Relaxed structures: Pm-3m Ti3AlN(100) on Fm-3m SrO(100)

4 cells of Ti3AlN(100) on 5 of SrO(100), with [001] along [01-3]; the film is strained by −0.9% and −0.9% in the plane and +1.2% along its normal. The learned potential PET-MAD placed the film on the substrate, for up to three pairs of terminations. DFT then relaxed up to 6 Å on each side of the interface, with the rest of the substrate held and the rest of the film rigid, and the same atoms of each slab alone.

The interface (12 Al, 12 N, 35 O, 35 Sr and 36 Ti atoms), relaxed in r2SCAN+rVV10:
130
Lattice="3.6408 7.2816 0 -7.2816 3.6408 0 0 0 43.2" pbc="T T F"
Sr 0 0 7.438
Sr -3.641 3.641 7.438
Sr 0 3.641 7.438
Sr -3.641 7.282 7.438
Sr 0 7.282 7.438
O -1.821 1.816 7.508
O -5.462 5.457 7.508
O -1.822 5.457 7.508
O 1.819 5.457 7.508
O -1.822 9.098 7.508
O -0.001 0.001 9.989
Sr -1.82 1.822 9.988
O -3.642 3.642 9.989
O -0.001 3.642 9.989
Sr -5.461 5.463 9.988
Sr -1.82 5.463 9.988
Sr 1.821 5.463 9.988
O -3.642 7.283 9.989
O -0.001 7.283 9.989
Sr -1.82 9.104 9.988
Sr 0 0 12.569
O -1.82 1.82 12.569
Sr -3.641 3.641 12.569
Sr 0 3.641 12.569
O -5.461 5.461 12.569
O -1.82 5.461 12.569
O 1.82 5.461 12.569
Sr -3.641 7.282 12.569
Sr 0 7.282 12.569
O -1.82 9.102 12.569
O 0 0 15.144
Sr -1.82 1.82 15.144
O -3.641 3.641 15.144
O 0 3.641 15.144
Sr -5.461 5.461 15.144
Sr -1.82 5.461 15.144
Sr 1.82 5.461 15.144
O -3.641 7.282 15.144
O 0 7.282 15.144
Sr -1.82 9.102 15.144
Sr 0 0 17.718
O -1.82 1.82 17.718
Sr -3.641 3.641 17.718
Sr 0 3.641 17.718
O -5.461 5.461 17.718
O -1.82 5.461 17.718
O 1.82 5.461 17.718
Sr -3.641 7.282 17.718
Sr 0 7.282 17.718
O -1.82 9.102 17.718
Sr -1.819 1.82 20.208
O -3.64 7.281 20.219
O -3.653 3.667 20.305
O 0.028 3.654 20.305
Sr -5.462 5.433 20.3
Sr -1.791 5.459 20.3
Sr 1.794 5.463 20.3
O -0.026 7.268 20.305
Sr -1.817 9.13 20.3
O -3.626 10.895 20.305
O -1.818 1.82 22.543
Sr -3.638 7.281 22.657
Sr -0.047 3.529 22.918
Sr -3.527 3.591 22.918
Sr 3.531 7.331 22.918
Sr 0.052 7.392 22.917
O 1.754 5.234 23.019
O -5.232 5.392 23.02
O -1.749 5.687 23.019
O -2.044 9.171 23.02
Ti 1.801 4.827 25.11
Ti -4.825 5.437 25.108
Ti -1.794 6.095 25.11
Ti -2.45 9.125 25.108
N 0.77 2.898 25.388
N -2.895 4.407 25.388
N 2.902 6.514 25.387
N -0.763 8.023 25.387
Ti -0.002 0.991 25.994
Ti -3.631 2.648 25.994
Ti -0.988 3.635 25.995
Ti 0.996 7.286 25.994
Al -3.637 7.281 27.107
Ti 1.167 2.849 27.547
Ti -2.847 4.804 27.547
Ti 2.854 6.118 27.546
Ti -1.159 8.071 27.547
Al -5.457 3.64 27.598
Al 0.004 5.461 27.598
Al -1.816 1.819 27.751
Ti 0.058 0.891 29.529
Ti -3.69 2.748 29.529
Ti -0.888 3.693 29.528
Ti 0.897 7.229 29.529
N 0.917 2.742 29.579
N -2.739 4.553 29.579
N 2.747 6.367 29.579
N -0.909 8.178 29.579
Ti 1.866 4.536 29.723
Ti -4.532 5.505 29.721
Ti -1.858 6.384 29.723
Ti -2.742 9.057 29.721
Al -1.817 1.82 31.655
Ti 0.915 2.73 31.677
Al -5.458 3.64 31.655
Ti -2.726 4.55 31.677
Al 0.003 5.461 31.655
Ti 2.736 6.37 31.677
Al -3.638 7.281 31.655
Ti -0.905 8.191 31.677
Ti 0 0.907 33.738
Ti -3.641 2.728 33.738
N 0.911 2.727 33.746
Ti -0.909 3.641 33.742
N -2.73 4.547 33.746
Ti 1.821 4.548 33.738
Ti -4.55 5.461 33.742
Ti -1.82 6.368 33.738
N 2.732 6.367 33.746
Ti 0.912 7.282 33.742
N -0.909 8.188 33.746
Ti -2.729 9.102 33.742
Al -1.817 1.821 35.72
Al -5.458 3.642 35.72
Al 0.003 5.462 35.72
Al -3.638 7.283 35.72
Ti 0.911 2.733 35.775
Ti -2.73 4.553 35.775
Ti 2.731 6.374 35.775
Ti -0.91 8.194 35.775

The strained slab of Pm-3m Ti3AlN(100) alone (12 Al, 12 N and 36 Ti atoms), relaxed in r2SCAN+rVV10:
60
Lattice="3.6408 7.2816 0 -7.2816 3.6408 0 0 0 24" pbc="T T F"
N 0.917 2.728 6.748
N -2.724 4.548 6.748
N 2.737 6.369 6.748
N -0.904 8.189 6.748
Ti 0.006 0.908 7.065
Ti -3.635 2.728 7.065
Ti -0.903 3.639 7.065
Ti 1.827 4.549 7.065
Ti -4.544 5.46 7.065
Ti -1.814 6.369 7.065
Ti 0.917 7.28 7.065
Ti -2.724 9.1 7.065
Al -1.814 1.818 8.955
Ti 0.917 2.729 8.98
Al -5.455 3.639 8.955
Ti -2.724 4.55 8.98
Al 0.006 5.459 8.955
Ti 2.737 6.37 8.98
Al -3.634 7.28 8.955
Ti -0.904 8.191 8.98
Ti 0.007 0.908 11.062
Ti -3.633 2.728 11.062
N 0.917 2.729 11.051
Ti -0.903 3.639 11.062
N -2.724 4.549 11.051
Ti 1.828 4.549 11.062
Ti -4.544 5.46 11.062
Ti -1.813 6.369 11.062
N 2.737 6.369 11.051
Ti 0.917 7.28 11.062
N -0.904 8.19 11.051
Ti -2.724 9.101 11.062
Al -1.814 1.819 13.112
Ti 0.918 2.728 13.134
Al -5.455 3.639 13.112
Ti -2.723 4.549 13.134
Al 0.006 5.46 13.112
Ti 2.739 6.369 13.134
Al -3.635 7.28 13.112
Ti -0.902 8.19 13.134
Ti 0.003 0.906 15.195
Ti -3.638 2.726 15.195
N 0.914 2.725 15.203
Ti -0.906 3.639 15.199
N -2.727 4.546 15.203
Ti 1.824 4.547 15.195
Ti -4.546 5.46 15.199
Ti -1.817 6.367 15.195
N 2.735 6.366 15.203
Ti 0.915 7.28 15.199
N -0.906 8.186 15.203
Ti -2.726 9.101 15.199
Al -1.814 1.82 17.178
Ti 0.914 2.732 17.232
Al -5.455 3.64 17.178
Ti -2.727 4.552 17.232
Al 0.006 5.461 17.178
Ti 2.734 6.372 17.232
Al -3.635 7.281 17.178
Ti -0.907 8.193 17.232

The interface (12 Al, 12 N, 35 O, 35 Sr and 36 Ti atoms), relaxed in r2SCAN+rVV10:
130
Lattice="3.6408 7.2816 0 -7.2816 3.6408 0 0 0 43.2" pbc="T T F"
Sr 0 0 7.467
O -1.821 1.816 7.538
Sr -3.641 3.641 7.467
Sr 0 3.641 7.467
O -5.462 5.457 7.538
O -1.822 5.457 7.538
O 1.819 5.457 7.538
Sr -3.641 7.282 7.467
Sr 0 7.282 7.467
O -1.822 9.098 7.538
O -0.001 0.001 10.019
Sr -1.82 1.822 10.017
O -3.642 3.642 10.019
O -0.001 3.642 10.019
Sr -5.461 5.463 10.017
Sr -1.82 5.463 10.017
Sr 1.821 5.463 10.017
O -3.642 7.283 10.019
O -0.001 7.283 10.019
Sr -1.82 9.104 10.017
Sr 0 0 12.599
O -1.82 1.82 12.599
Sr -3.641 3.641 12.599
Sr 0 3.641 12.599
O -5.461 5.461 12.599
O -1.82 5.461 12.599
O 1.82 5.461 12.599
Sr -3.641 7.282 12.599
Sr 0 7.282 12.599
O -1.82 9.102 12.599
O 0 0 15.173
Sr -1.82 1.82 15.173
O -3.641 3.641 15.173
O 0 3.641 15.173
Sr -5.461 5.461 15.173
Sr -1.82 5.461 15.173
Sr 1.82 5.461 15.173
O -3.641 7.282 15.173
O 0 7.282 15.173
Sr -1.82 9.102 15.173
Sr 0 0 17.748
O -1.82 1.82 17.748
Sr -3.641 3.641 17.748
Sr 0 3.641 17.748
O -5.461 5.461 17.748
O -1.82 5.461 17.748
O 1.82 5.461 17.748
Sr -3.641 7.282 17.748
Sr 0 7.282 17.748
O -1.82 9.102 17.748
O 0.002 7.28 20.25
Sr -1.797 1.763 20.308
O -0.05 3.605 20.311
O -3.588 3.673 20.311
Sr 1.766 5.437 20.309
Sr -5.46 5.46 20.316
Sr -1.841 5.516 20.309
O -3.673 7.332 20.311
Sr -1.763 9.122 20.309
O -3.606 10.87 20.311
Sr 0.003 7.278 22.788
Sr -0.164 3.414 22.854
Sr -3.472 3.862 22.854
Sr -3.862 7.444 22.855
Sr -3.413 10.752 22.854
O -1.564 1.401 23.012
O 1.408 5.205 23.009
O -5.459 5.457 22.978
O -2.07 5.873 23.006
O -1.401 9.351 23.01
Al -5.458 5.457 24.948
Ti -1.334 1.057 25.178
Ti 1.064 4.972 25.179
Ti -2.3 6.215 25.179
Ti -1.057 9.58 25.178
Al -1.816 3.636 25.519
Al -3.637 9.097 25.519
Al 0.004 7.276 25.775
Ti 0.085 2.695 27.076
Ti -6.337 3.717 27.075
Ti -3.718 4.577 27.076
Ti -4.579 7.195 27.076
N -0.904 0.919 27.22
N -4.562 2.728 27.22
N 0.928 4.543 27.22
N -2.73 6.352 27.22
Ti -2.716 1.88 27.45
Ti 1.889 6.355 27.45
Ti -0.917 5.391 27.45
Ti -1.881 8.197 27.45
Ti -0.75 0.953 29.306
Ti -4.596 2.882 29.306
Ti 0.962 4.39 29.307
Al -5.457 5.456 29.289
Ti -2.883 6.318 29.307
Al -1.817 3.635 29.368
Al 0.004 7.276 29.355
Al -3.637 9.097 29.368
N -0.906 0.905 31.375
Ti -2.727 1.815 31.384
N -4.547 2.725 31.375
Ti 0.004 2.725 31.382
Ti -6.368 3.636 31.384
Ti -3.636 4.546 31.382
N 0.914 4.545 31.375
Ti -0.907 5.456 31.384
N -2.726 6.366 31.375
Ti 1.825 6.366 31.382
Ti -4.547 7.277 31.384
Ti -1.816 8.186 31.382
Ti -0.903 0.907 33.453
Ti -4.544 2.727 33.453
Al -1.813 3.638 33.459
Ti 0.917 4.548 33.453
Al -5.454 5.459 33.459
Ti -2.724 6.368 33.453
Al 0.007 7.279 33.459
Al -3.634 9.1 33.459
Ti -2.723 1.817 35.339
Ti 0.004 2.725 35.339
Ti -6.363 3.637 35.339
Ti -3.636 4.546 35.339
Ti -0.902 5.458 35.339
Ti 1.825 6.366 35.339
Ti -4.543 7.278 35.339
Ti -1.816 8.186 35.339
N -0.903 0.904 35.677
N -4.544 2.724 35.677
N 0.917 4.544 35.677
N -2.724 6.365 35.677

The strained slab of Pm-3m Ti3AlN(100) alone (12 Al, 12 N and 36 Ti atoms), relaxed in r2SCAN+rVV10:
60
Lattice="3.6408 7.2816 0 -7.2816 3.6408 0 0 0 24" pbc="T T F"
Ti -0.902 0.897 6.757
Ti -4.543 2.718 6.757
Al -1.812 3.628 6.787
Ti 0.919 4.539 6.757
Al -5.453 5.449 6.787
Ti -2.722 6.36 6.757
Al 0.009 7.269 6.787
Al -3.632 9.089 6.787
N -0.902 0.898 8.78
Ti -2.723 1.807 8.818
N -4.543 2.718 8.78
Ti 0.008 2.718 8.818
Ti -6.363 3.629 8.819
Ti -3.632 4.538 8.818
N 0.919 4.538 8.78
Ti -0.901 5.449 8.818
N -2.722 6.359 8.78
Ti 1.829 6.359 8.82
Ti -4.543 7.269 8.819
Ti -1.813 8.18 8.82
Ti -0.902 0.899 10.857
Ti -4.542 2.719 10.857
Al -1.812 3.628 10.86
Ti 0.917 4.537 10.857
Al -5.453 5.449 10.86
Ti -2.723 6.357 10.857
Al 0.009 7.269 10.86
Al -3.632 9.089 10.861
N -0.901 0.897 12.93
Ti -2.722 1.808 12.938
N -4.542 2.717 12.93
Ti 0.009 2.718 12.936
Ti -6.363 3.628 12.938
Ti -3.631 4.538 12.936
N 0.919 4.538 12.93
Ti -0.902 5.449 12.938
N -2.722 6.358 12.93
Ti 1.83 6.359 12.936
Ti -4.542 7.269 12.938
Ti -1.811 8.179 12.936
Ti -0.899 0.899 15.007
Ti -4.539 2.72 15.007
Al -1.809 3.631 15.014
Ti 0.922 4.54 15.007
Al -5.449 5.451 15.014
Ti -2.719 6.36 15.007
Al 0.012 7.272 15.014
Al -3.629 9.092 15.014
Ti -2.718 1.809 16.894
Ti 0.009 2.718 16.894
Ti -6.359 3.63 16.894
Ti -3.632 4.538 16.894
Ti -0.897 5.45 16.894
Ti 1.829 6.359 16.894
Ti -4.538 7.271 16.894
Ti -1.811 8.179 16.894
N -0.898 0.896 17.232
N -4.539 2.716 17.232
N 0.922 4.537 17.232
N -2.719 6.357 17.232
